Relaxed surfaces of VNb2S4 (Pnnm)

Miller indices refer to the conventional cell with roughly a = 5.8 Å, b = 12.3 Å, c = 3.4 Å. A slab's termination, or an adsorbate's site, needn't be the most stable one. Unless it was free, the lattice is the bulk crystal's, which may come from another functional.

A (010) slab (8 Nb, 16 S and 4 V atoms), relaxed in r2SCAN:
28
Lattice="5.8001 0 0 0 6.6649 0 0 0 27.2914" pbc="T T F"
V 2.874 4.996 7.625
S 1.894 0.015 8.932
S 1.894 3.316 8.934
S 4.808 4.999 8.944
S 4.788 1.667 8.955
Nb 5.77 0.017 10.498
Nb 2.869 1.666 10.528
Nb 5.77 3.317 10.502
Nb 2.833 4.997 10.583
S 1.887 0.011 12.102
S 4.778 1.665 12.135
S 1.891 3.32 12.102
S 4.787 5.001 12.122
V 0.001 3.333 13.64
V 0 0 13.653
S 1.014 1.669 15.17
S 3.914 3.345 15.19
S 1.023 4.998 15.157
S 3.909 6.653 15.19
Nb 2.968 1.666 16.709
Nb 0.031 3.35 16.794
Nb 2.932 4.999 16.764
Nb 0.03 6.649 16.79
S 0.992 1.667 18.348
S 1.013 5.001 18.338
S 3.907 3.348 18.36
S 3.906 6.65 18.358
V 2.926 1.665 19.667

A (010) slab (8 Nb, 16 S and 4 V atoms), relaxed in r2SCAN with the first 14 atoms held:
28
Lattice="5.8001 0 0 0 6.6649 0 0 0 25.7741" pbc="T T F"
Nb 5.755 0 10.495
Nb 2.855 1.666 10.541
Nb 5.755 3.333 10.495
Nb 2.855 4.998 10.541
S 1.888 0.001 12.084
S 4.773 1.666 12.128
S 1.888 3.333 12.084
S 4.773 4.998 12.128
V 0 0 13.646
V 0 3.333 13.646
S 3.912 0.001 15.207
S 1.027 1.666 15.163
S 3.912 3.333 15.207
S 1.027 4.998 15.163
V 2.924 1.732 7.488
V 2.924 5.065 7.488
S 1.871 0.007 8.878
S 4.798 1.671 8.937
S 1.871 3.34 8.878
S 4.798 5.003 8.937
Nb 0.026 0.001 16.786
Nb 2.967 1.667 16.763
Nb 0.026 3.333 16.786
Nb 2.967 4.999 16.763
S 3.912 0 18.327
S 1.016 1.667 18.304
S 3.912 3.332 18.327
S 1.016 5 18.304

A (130) slab (32 Nb, 64 S and 16 V atoms), relaxed in r2SCAN:
112
Lattice="6.6649 0 0 0 21.4314 0 0 0 28.0472" pbc="T T F"
S 1.676 14.605 7.433
S 5.008 14.605 7.433
S 1.653 3.068 7.844
S 4.985 3.068 7.844
S 3.33 18.515 8.023
S 6.663 18.515 8.023
S 3.285 7.171 8.115
S 6.617 7.171 8.115
Nb 1.623 5.4 8.395
Nb 4.956 5.4 8.395
Nb 0.011 16.112 8.445
Nb 3.343 16.112 8.445
V 1.663 19.981 8.937
V 4.995 19.981 8.937
V 0.028 9.436 8.989
V 3.36 9.436 8.989
S 0.013 11.937 9.026
S 3.346 11.937 9.026
S 3.325 0.422 9.45
S 6.657 0.422 9.45
Nb 3.317 2.966 9.708
Nb 6.65 2.966 9.708
Nb 1.68 13.66 9.775
Nb 5.012 13.66 9.775
S 1.677 16.16 10.189
S 5.009 16.16 10.189
S 1.651 4.696 10.625
S 4.983 4.696 10.625
S 1.698 9.485 10.701
S 5.031 9.485 10.701
S 1.664 19.485 11.281
S 4.996 19.485 11.281
Nb 1.659 0.562 11.379
Nb 4.991 0.562 11.379
Nb 0.013 11.242 11.462
Nb 3.346 11.242 11.462
S 0.014 13.711 11.692
S 3.346 13.711 11.692
S 3.324 2.234 12.095
S 6.657 2.234 12.095
V 3.318 4.669 12.42
V 6.65 4.669 12.42
V 1.676 15.379 12.422
V 5.009 15.379 12.422
S 0.008 7.132 12.496
S 3.34 7.132 12.496
S 0.009 17.113 13.035
S 3.342 17.113 13.035
Nb 1.678 8.847 13.13
Nb 5.01 8.847 13.13
Nb 3.331 19.606 13.102
Nb 6.663 19.606 13.102
S 1.677 11.344 13.273
S 5.009 11.344 13.273
S 1.658 21.376 13.802
S 4.99 21.376 13.802
S 1.658 4.764 14.246
S 4.99 4.764 14.246
S 1.677 14.796 14.774
S 5.009 14.796 14.774
Nb 3.331 6.534 14.945
Nb 6.663 6.534 14.945
Nb 1.678 17.293 14.917
Nb 5.01 17.293 14.917
S 0.009 9.028 15.013
S 3.342 9.028 15.013
V 3.318 0.04 15.628
V 6.65 0.04 15.628
V 1.676 10.761 15.625
V 5.009 10.761 15.625
S 0.008 19.009 15.551
S 3.34 19.009 15.551
S 3.324 2.475 15.952
S 6.657 2.475 15.952
S 0.014 12.43 16.355
S 3.346 12.43 16.355
Nb 0.013 14.899 16.585
Nb 3.346 14.899 16.585
Nb 1.659 4.147 16.668
Nb 4.991 4.147 16.668
S 1.664 6.655 16.766
S 4.996 6.655 16.766
S 1.698 16.656 17.347
S 5.031 16.656 17.347
S 1.651 0.013 17.422
S 4.983 0.013 17.422
S 1.677 9.981 17.858
S 5.009 9.981 17.858
Nb 3.317 1.743 18.339
Nb 6.65 1.743 18.339
Nb 1.68 12.481 18.272
Nb 5.012 12.481 18.272
S 3.325 4.288 18.597
S 6.657 4.288 18.597
S 0.013 14.203 19.021
S 3.346 14.203 19.021
V 1.663 6.159 19.11
V 4.995 6.159 19.11
V 0.028 16.705 19.058
V 3.36 16.705 19.058
Nb 0.011 10.028 19.602
Nb 3.343 10.028 19.602
Nb 1.623 20.74 19.652
Nb 4.956 20.74 19.652
S 3.285 18.97 19.932
S 6.617 18.97 19.932
S 3.33 7.625 20.024
S 6.663 7.625 20.024
S 1.653 1.641 20.203
S 4.985 1.641 20.203
S 1.676 11.535 20.614
S 5.008 11.535 20.614

A (120) slab (24 Nb, 48 S and 12 V atoms), relaxed in r2SCAN with the first 28 atoms held:
84
Lattice="6.6649 0 0 0 17.0616 0 0 0 26.0777" pbc="T T F"
S 1.666 4.358 11.643
S 4.998 4.358 11.643
S 0 8.692 11.707
S 3.333 8.692 11.707
Nb 0 14.782 11.936
Nb 3.333 14.782 11.936
Nb 0 6.223 12.034
Nb 3.333 6.223 12.034
V 1.666 10.503 11.985
V 4.998 10.503 11.985
S 0 12.313 12.264
S 3.333 12.313 12.264
S 1.666 16.647 12.327
S 4.998 16.647 12.327
S 0.001 2.428 13.789
S 3.333 2.428 13.789
S 1.665 6.698 13.793
S 4.998 6.698 13.793
V 0 0 14.112
V 3.333 0 14.112
Nb 1.666 4.218 14.129
Nb 4.998 4.218 14.129
Nb 1.666 12.844 14.094
Nb 4.998 12.844 14.094
S 1.665 10.364 14.431
S 4.998 10.364 14.431
S 0.001 14.633 14.434
S 3.333 14.633 14.434
S 3.328 12.694 7.159
S 6.661 12.694 7.159
S 1.665 8.676 7.334
S 4.997 8.676 7.334
V 1.659 14.3 7.797
V 4.992 14.3 7.797
S 0.008 16.248 7.937
S 3.34 16.248 7.937
Nb 3.329 1.648 7.957
Nb 6.662 1.648 7.957
S 1.661 3.483 7.968
S 4.994 3.483 7.968
Nb 3.331 10.37 7.993
Nb 6.664 10.37 7.993
S 3.331 6.438 9.503
S 6.664 6.438 9.503
S 1.665 10.792 9.674
S 4.997 10.792 9.674
V 3.328 3.969 9.796
V 6.66 3.969 9.796
Nb 1.665 8.267 9.831
Nb 4.998 8.267 9.831
Nb 1.67 16.776 9.841
Nb 5.002 16.776 9.841
S 1.666 14.306 10.181
S 4.998 14.306 10.181
S 3.33 1.512 10.305
S 6.662 1.512 10.305
S 1.667 0.318 15.83
S 5 0.318 15.83
S 0.002 4.712 16.011
S 3.334 4.712 16.011
Nb 3.331 10.875 16.158
Nb 6.663 10.875 16.158
Nb 0.001 2.207 16.312
Nb 3.333 2.207 16.312
V 1.669 6.557 16.303
V 5.001 6.557 16.303
S 3.331 8.401 16.366
S 6.664 8.401 16.366
S 1.661 12.729 16.597
S 4.994 12.729 16.597
Nb 1.663 8.923 18.107
Nb 4.996 8.923 18.107
Nb 1.669 0.135 18.156
Nb 5.001 0.135 18.156
S 1.668 2.532 18.151
S 5 2.532 18.151
V 3.33 13.137 18.234
V 6.662 13.137 18.234
S 1.671 6.735 18.735
S 5.004 6.735 18.735
S 3.331 10.683 18.738
S 6.664 10.683 18.738
S 0.005 15.514 18.783
S 3.337 15.514 18.783

A (100) slab (16 Nb, 32 S and 8 V atoms), relaxed in r2SCAN:
56
Lattice="6.6649 0 0 0 12.5114 0 0 0 26.3802" pbc="T T F"
Nb 1.649 3.001 7.634
Nb 5.031 3.048 7.646
S 0.09 4.707 8.216
S 3.251 4.692 8.172
S 3.359 1.418 8.36
S 6.655 1.407 8.382
V 4.982 5.709 9.182
S 5.001 7.978 9.218
S 1.668 7.939 9.287
S 5.004 11.001 9.25
S 1.676 11.068 9.268
Nb 0.016 3.143 10.27
Nb 3.337 3.152 10.257
Nb 0.044 9.415 10.287
Nb 3.298 9.413 10.285
V 3.363 12.496 10.318
V 6.65 12.497 10.323
S 1.674 1.529 11.29
S 5.003 1.552 11.304
S 1.678 4.712 11.253
S 5.012 4.761 11.283
S 0.001 7.804 12.186
S 3.346 7.802 12.185
S 0.006 10.984 12.236
S 3.34 10.984 12.232
Nb 1.673 3.115 13.197
Nb 5.005 3.114 13.241
V 1.677 6.283 13.158
V 5.009 6.262 13.233
Nb 1.672 9.432 13.151
Nb 5.005 9.43 13.195
S 0.008 1.561 14.16
S 3.339 1.561 14.156
S 0.014 4.743 14.207
S 3.333 4.742 14.206
S 1.679 7.784 15.109
S 5.01 7.833 15.139
S 1.67 10.993 15.087
S 5.006 11.016 15.102
V 0.03 0.049 16.074
V 3.317 0.048 16.069
Nb 3.377 3.131 16.105
Nb 6.63 3.132 16.107
Nb 0.005 9.393 16.135
Nb 3.348 9.402 16.122
S 1.671 1.545 17.141
S 5.009 1.478 17.124
S 5.001 4.605 17.105
S 1.669 4.567 17.174
V 1.648 6.836 17.209
S 0.025 11.127 18.031
S 3.322 11.139 18.01
S 3.421 7.839 18.175
S 6.584 7.853 18.221
Nb 1.698 9.497 18.746
Nb 4.981 9.544 18.758
